Relaxed surfaces of Mg6RbBF16 (P21/m)

Miller indices refer to the conventional cell with roughly a = 6.6 Å, b = 6.0 Å, c = 15.4 Å, beta = 93.7°. A slab's termination, or an adsorbate's site, needn't be the most stable one. Unless it was free, the lattice is the bulk crystal's, which may come from another functional.

A (122) slab (10 B, 160 F, 60 Mg and 10 Rb atoms), relaxed in r2SCAN with the first 82 atoms held:
240
Lattice="14.4533 0 0 1.5102 16.3984 0 0 0 28.0367" pbc="T T F"
F 8.561 11.328 11.839
F 0.943 8.15 11.894
F 6.976 9.68 11.887
Rb 13.477 10.145 12.064
F 3.32 13.672 12.136
F 6.058 0.807 12.23
F 13.283 0.791 12.237
F 10.514 13.57 12.192
F 12.979 15.044 12.171
F 5.761 15.051 12.19
F 1.25 2.191 12.251
F 8.497 2.206 12.292
F 10.255 4.495 12.288
F 3.049 4.301 12.353
F 5.479 5.749 12.393
F 12.692 5.738 12.365
F 1.622 11.555 12.423
F 2.407 6.832 13.059
F 5.79 12.649 13.117
F 13.003 12.638 13.089
F 15.433 14.085 13.129
F 3.689 1.197 13.245
F 8.227 13.892 13.194
F 2.778 16.196 13.231
F 9.985 16.18 13.19
F 10.914 1.181 13.253
F 5.503 3.342 13.311
F 12.721 3.335 13.292
F 0.709 4.714 13.346
F 7.968 4.816 13.29
Rb 5.005 8.242 13.418
F 9.921 7.059 13.643
F 11.506 8.706 13.595
F 3.086 10.236 13.588
B 2.093 11.169 13.715
Mg 6.367 14.319 13.945
Mg 13.621 14.271 13.95
Mg 2.775 14.356 13.905
Mg 10.012 14.364 13.926
Mg 1.89 1.514 14.009
Mg 5.502 1.491 14.018
Mg 9.114 1.468 14.028
Mg 12.729 1.491 14.018
Mg 2.503 5.016 14.111
Mg 9.74 5.024 14.132
Mg 6.148 5.062 14.092
Mg 13.347 5.109 14.087
B 10.422 8.211 14.322
F 9.428 9.144 14.449
F 1.008 10.674 14.442
F 2.593 12.322 14.394
Rb 7.51 11.138 14.618
F 4.546 14.564 14.747
F 11.806 14.666 14.691
F 7.011 16.038 14.726
F 14.247 16.045 14.745
F 7.315 1.785 14.791
F 14.544 1.801 14.784
F 2.53 3.2 14.847
F 9.736 3.184 14.806
F 4.288 5.488 14.843
F 11.535 5.295 14.908
F 6.724 6.731 14.92
F 13.965 6.742 14.948
F 10.107 12.548 14.977
F 10.893 7.825 15.614
F 7.036 13.632 15.644
F 2.507 0.775 15.745
F 14.276 13.642 15.672
F 2.259 14.885 15.749
F 9.466 15.079 15.683
F 9.754 0.791 15.785
F 4.947 2.175 15.807
F 12.175 2.191 15.8
F 6.753 4.329 15.847
F 2.001 5.81 15.845
F 13.989 4.336 15.865
F 9.194 5.708 15.901
Rb 13.491 9.235 15.973
F 5.539 9.7 16.15
F 11.572 11.23 16.143
F 3.954 8.052 16.198
F 13.288 9.431 6.929
F 0.581 4.316 7.725
F 9.278 11.707 7.745
F 12.13 11.211 7.798
B 13.057 10.143 8.041
F 7.437 14.214 8.04
F 14.646 14.265 8.037
F 3.211 10.796 8.066
F 3.002 1.307 8.227
F 10.221 1.307 8.213
F 5.443 2.816 8.228
F 5.862 11.818 8.217
F 2.632 15.597 8.173
F 9.864 15.567 8.224
F 12.652 2.694 8.3
Rb 2.216 6.173 8.319
F 14.293 10.849 8.431
F 7.416 4.941 8.496
F 8.914 6.682 8.474
Mg 7.642 12.411 8.649
Mg 10.78 12.254 8.84
Mg 14.898 12.612 8.808
Mg 14.401 3.069 8.937
Mg 4.063 12.212 8.888
Mg 4.346 15.938 8.944
Mg 11.573 15.942 8.925
Mg 15.34 15.851 8.912
Mg 8.103 15.698 8.977
Mg 3.691 2.849 9.08
Mg 10.912 2.869 9.066
Mg 7.091 3.017 9.101
F 12.661 9.389 9.128
B 7.861 6.132 9.153
F 6.795 6.994 9.283
Rb 5.164 9.249 9.3
F 11.831 13.974 9.362
F 4.524 14.038 9.511
F 7.187 1.147 9.648
F 2.14 12.716 9.623
F 6.266 16.193 9.616
F 13.5 16.191 9.61
F 14.466 1.191 9.66
F 8.988 3.23 9.72
F 9.299 12.965 9.749
F 1.842 3.329 9.798
F 11.366 4.628 9.81
F 4.131 4.651 9.753
F 7.709 10.511 9.868
F 8.332 5.772 10.475
Rb 10.941 7.225 10.521
F 11.693 11.687 10.474
F 4.502 11.614 10.649
F 14.221 12.871 10.61
F 6.926 13.062 10.552
F 9.646 0.141 10.739
F 2.418 0.166 10.75
F 13.946 3.849 10.717
F 1.444 15.185 10.674
F 4.298 2.304 10.829
F 6.667 3.709 10.848
F 8.654 15.235 10.799
F 11.469 2.302 10.856
F 3.012 7.704 11.025
F 1.427 6.062 11.09
F 9.094 9.216 11.144
B 8.087 10.153 11.18
Mg 5.158 13.271 11.389
Mg 12.304 13.326 11.352
Mg 1.557 13.369 11.407
Mg 8.639 13.375 11.428
Mg 0.614 0.499 11.462
Mg 4.26 0.461 11.468
Mg 7.838 0.534 11.459
Mg 11.476 0.462 11.474
Mg 8.492 4.023 11.534
Mg 4.845 4.129 11.533
Mg 12.117 4.075 11.536
Mg 1.262 4.007 11.56
B 1.942 7.216 11.769
B 10.573 12.164 16.268
Mg 7.67 15.251 16.504
Mg 14.851 15.306 16.501
Mg 4.023 15.357 16.502
Mg 11.252 15.373 16.476
Mg 3.166 2.448 16.578
Mg 6.744 2.52 16.568
Mg 10.391 2.483 16.575
Mg 13.981 2.52 16.563
Mg 3.875 6.005 16.609
Mg 10.957 6.011 16.63
Mg 7.357 6.109 16.648
Mg 14.664 6.054 16.685
B 4.427 9.227 16.857
F 3.421 10.164 16.893
F 11.088 13.318 16.946
F 9.502 11.676 17.011
F 6.707 0.677 17.208
F 13.988 0.679 17.181
F 3.86 4.145 17.237
F 5.847 15.671 17.189
F 1.358 2.84 17.297
F 8.587 2.815 17.287
F 13.022 15.531 17.32
F 11.07 4.195 17.363
F 12.747 6.509 17.426
F 8.012 7.766 17.387
F 5.588 6.318 17.485
Rb 1.574 12.155 17.516
F 0.821 7.693 17.562
F 4.183 13.608 17.562
F 4.806 8.869 18.169
F 15.601 14.752 18.227
F 10.672 16.051 18.239
F 3.216 6.415 18.287
F 8.384 14.73 18.284
F 3.526 16.15 18.317
F 3.818 1.835 18.388
F 10.992 1.791 18.377
F 6.248 3.187 18.421
F 13.468 3.189 18.426
F 10.374 6.664 18.413
F 7.99 5.342 18.526
F 0.683 5.406 18.675
Rb 7.35 10.131 18.737
F 5.72 12.386 18.753
F 14.306 9.991 18.909
B 4.654 13.248 18.883
Mg 5.424 16.363 18.935
Mg 0.092 0.113 18.971
Mg 7.313 0.133 18.957
Mg 0.941 3.438 19.111
Mg 8.168 3.442 19.093
Mg 11.628 3.529 19.124
Mg 4.411 3.682 19.06
Mg 8.452 7.168 19.148
Mg 12.567 16.311 19.1
Mg 12.07 6.768 19.228
Mg 1.735 7.126 19.196
Mg 4.872 6.969 19.388
F 5.099 14.439 19.541
F 12.675 8.531 19.606
F 3.601 12.698 19.563
F 12.806 0.288 19.737
Rb 10.298 13.207 19.717
F 5.561 0.165 19.809
F 0.784 1.674 19.823
F 8.002 1.674 19.809
F 2.651 3.813 19.812
F 6.652 7.562 19.82
F 9.883 3.783 19.864
F 12.322 5.115 20
F 5.077 5.166 19.997
F 9.304 8.584 19.97
B 13.911 9.237 19.995
F 14.838 8.169 20.238
F 3.236 7.673 20.291
F 11.934 15.064 20.312
F 13.679 9.949 21.107
